Relaxed surfaces of RbBaNb4TaO9 (P4mm)

Miller indices refer to the conventional cell with roughly a = 4.2 Å, c = 12.4 Å. A slab's termination, or an adsorbate's site, needn't be the most stable one. Unless it was free, the lattice is the bulk crystal's, which may come from another functional.

A (001) slab (1 Ba, 4 Nb, 9 O, 1 Rb and 1 Ta atoms), relaxed in r2SCAN with the first 9 atoms held:
16
Lattice="4.1476 0 0 0 4.1476 0 0 0 26.1736" pbc="T T F"
O 2.074 0 6.698
O 0 2.074 6.698
Ta 0 0 6.835
Nb 2.074 0 8.795
Nb 0 2.074 8.795
O 2.074 2.074 8.84
Nb 0 0 10.849
O 2.074 0 10.93
O 0 2.074 10.93
O 0 0 12.919
Ba 2.074 2.074 12.985
O 2.074 0 14.901
O 0 2.074 14.901
Nb 0 0 15.061
O 0 0 16.879
Rb 2.074 2.074 17.154

A (001) slab with H added as an adsorbate (4 Ba, 1 H, 16 Nb, 36 O, 4 Rb and 4 Ta atoms), relaxed in r2SCAN with the first 28 atoms held:
65
Lattice="8.2953 0 0 0 8.2953 0 0 0 26.1736" pbc="T T F"
Rb 2.074 2.074 6.491
Rb 6.221 2.074 6.491
Rb 2.074 6.221 6.491
Rb 6.221 6.221 6.491
O 0 0 6.768
O 4.148 0 6.768
O 0 4.148 6.768
O 4.148 4.148 6.768
Nb 0 0 8.587
Nb 4.148 0 8.587
Nb 0 4.148 8.587
Nb 4.148 4.148 8.587
O 2.074 0 8.745
O 6.221 0 8.745
O 0 2.074 8.745
O 4.148 2.074 8.745
O 2.074 4.148 8.745
O 6.221 4.148 8.745
O 0 6.221 8.745
O 4.148 6.221 8.745
O 0 0 10.706
O 4.148 0 10.706
Ba 2.074 2.074 10.699
Ba 6.221 2.074 10.699
O 0 4.148 10.706
O 4.148 4.148 10.706
Ba 2.074 6.221 10.699
Ba 6.221 6.221 10.699
O 4.145 2.072 12.741
O 8.293 2.072 12.728
O 2.072 4.145 12.741
O 6.22 4.146 12.741
O 4.146 6.22 12.741
O 8.293 6.219 12.728
O 2.072 8.293 12.728
O 6.219 8.293 12.728
Nb 4.146 4.146 12.786
Nb 8.293 4.146 12.784
Nb 4.146 8.293 12.784
Nb 8.293 8.293 12.785
O 2.07 2.07 14.816
O 6.219 2.07 14.816
O 2.07 6.219 14.816
O 6.219 6.219 14.816
Nb 4.144 2.068 14.879
Nb 8.292 2.074 14.856
Nb 2.068 4.144 14.879
Nb 6.222 4.145 14.879
Nb 4.145 6.222 14.879
Nb 8.292 6.216 14.857
Nb 2.074 8.292 14.856
Nb 6.216 8.292 14.857
Ta 4.144 4.144 16.84
Ta 8.292 4.143 16.849
Ta 4.143 8.292 16.849
O 8.292 2.078 16.95
O 2.078 8.292 16.95
O 4.144 2.07 16.968
O 2.07 4.144 16.968
O 6.218 4.144 16.968
O 4.144 6.218 16.968
O 8.292 6.21 16.951
O 6.21 8.292 16.951
Ta 8.292 8.292 16.977
H 0.002 0.002 18.773

A (001) slab with S added as an adsorbate (4 Ba, 16 Nb, 36 O, 4 Rb, 1 S and 4 Ta atoms), relaxed in r2SCAN with the first 28 atoms held:
65
Lattice="8.2953 0 0 0 8.2953 0 0 0 26.1736" pbc="T T F"
Rb 2.074 2.074 6.491
Rb 6.221 2.074 6.491
Rb 2.074 6.221 6.491
Rb 6.221 6.221 6.491
O 0 0 6.768
O 4.148 0 6.768
O 0 4.148 6.768
O 4.148 4.148 6.768
Nb 0 0 8.587
Nb 4.148 0 8.587
Nb 0 4.148 8.587
Nb 4.148 4.148 8.587
O 2.074 0 8.745
O 6.221 0 8.745
O 0 2.074 8.745
O 4.148 2.074 8.745
O 2.074 4.148 8.745
O 6.221 4.148 8.745
O 0 6.221 8.745
O 4.148 6.221 8.745
O 0 0 10.706
O 4.148 0 10.706
Ba 2.074 2.074 10.699
Ba 6.221 2.074 10.699
O 0 4.148 10.706
O 4.148 4.148 10.706
Ba 2.074 6.221 10.699
Ba 6.221 6.221 10.699
O 2.077 0 12.745
O 6.218 0 12.745
O 0 2.077 12.745
O 4.147 2.081 12.715
O 2.081 4.147 12.715
O 6.215 4.147 12.715
O 0 6.218 12.745
O 4.147 6.215 12.715
Nb 0 0 12.799
Nb 4.148 0 12.788
Nb 0 4.148 12.788
Nb 4.148 4.148 12.773
O 2.079 2.079 14.834
Nb 4.147 2.062 14.847
O 6.215 2.079 14.834
Nb 2.062 4.147 14.847
Nb 6.233 4.147 14.848
O 2.079 6.215 14.834
Nb 4.147 6.233 14.848
O 6.215 6.215 14.834
Nb 2.097 -0.001 14.877
Nb 6.197 0 14.878
Nb -0.001 2.097 14.877
Nb 0 6.197 14.878
Ta 8.294 4.146 16.849
Ta 4.146 8.294 16.849
Ta 8.294 8.294 16.832
O 4.146 2.096 16.925
O 2.096 4.146 16.925
O 6.196 4.146 16.923
O 4.146 6.196 16.923
O 6.216 -0.001 16.967
O 8.294 2.077 16.968
O -0.001 6.216 16.967
O 2.077 8.294 16.968
Ta 4.145 4.145 17.356
S 4.148 4.148 19.527

A (001) slab (4 Ba, 16 Nb, 36 O, 4 Rb and 4 Ta atoms), relaxed in r2SCAN with the first 28 atoms held:
64
Lattice="8.2953 0 0 0 8.2953 0 0 0 26.1736" pbc="T T F"
Rb 2.074 2.074 6.491
Rb 6.221 2.074 6.491
Rb 2.074 6.221 6.491
Rb 6.221 6.221 6.491
O 0 0 6.768
O 4.148 0 6.768
O 0 4.148 6.768
O 4.148 4.148 6.768
Nb 0 0 8.587
Nb 4.148 0 8.587
Nb 0 4.148 8.587
Nb 4.148 4.148 8.587
O 2.074 0 8.745
O 6.221 0 8.745
O 0 2.074 8.745
O 4.148 2.074 8.745
O 2.074 4.148 8.745
O 6.221 4.148 8.745
O 0 6.221 8.745
O 4.148 6.221 8.745
O 0 0 10.706
O 4.148 0 10.706
Ba 2.074 2.074 10.699
Ba 6.221 2.074 10.699
O 0 4.148 10.706
O 4.148 4.148 10.706
Ba 2.074 6.221 10.699
Ba 6.221 6.221 10.699
O 2.074 0.001 12.737
O 6.222 0.002 12.736
O 0.001 2.074 12.737
O 4.147 2.075 12.739
O 2.075 4.147 12.739
O 6.221 4.147 12.738
O 0.002 6.222 12.736
O 4.147 6.221 12.738
Nb 0.001 0.001 12.783
Nb 4.148 0 12.784
Nb 0 4.148 12.784
Nb 4.148 4.148 12.783
O 2.074 2.074 14.815
O 6.222 2.075 14.815
O 2.075 6.222 14.815
O 6.222 6.222 14.815
Nb 2.075 0 14.866
Nb 6.222 0.001 14.864
Nb 0 2.075 14.866
Nb 4.148 2.076 14.866
Nb 2.076 4.148 14.866
Nb 6.221 4.148 14.867
Nb 0.001 6.222 14.864
Nb 4.148 6.221 14.867
Ta 0.001 0.001 16.82
Ta 4.149 0 16.822
Ta 0 4.149 16.822
Ta 4.147 4.147 16.825
O 2.073 0 16.962
O 6.223 0.001 16.96
O 0 2.073 16.962
O 4.149 2.073 16.965
O 2.073 4.149 16.965
O 6.223 4.149 16.963
O 0.001 6.223 16.96
O 4.149 6.223 16.963
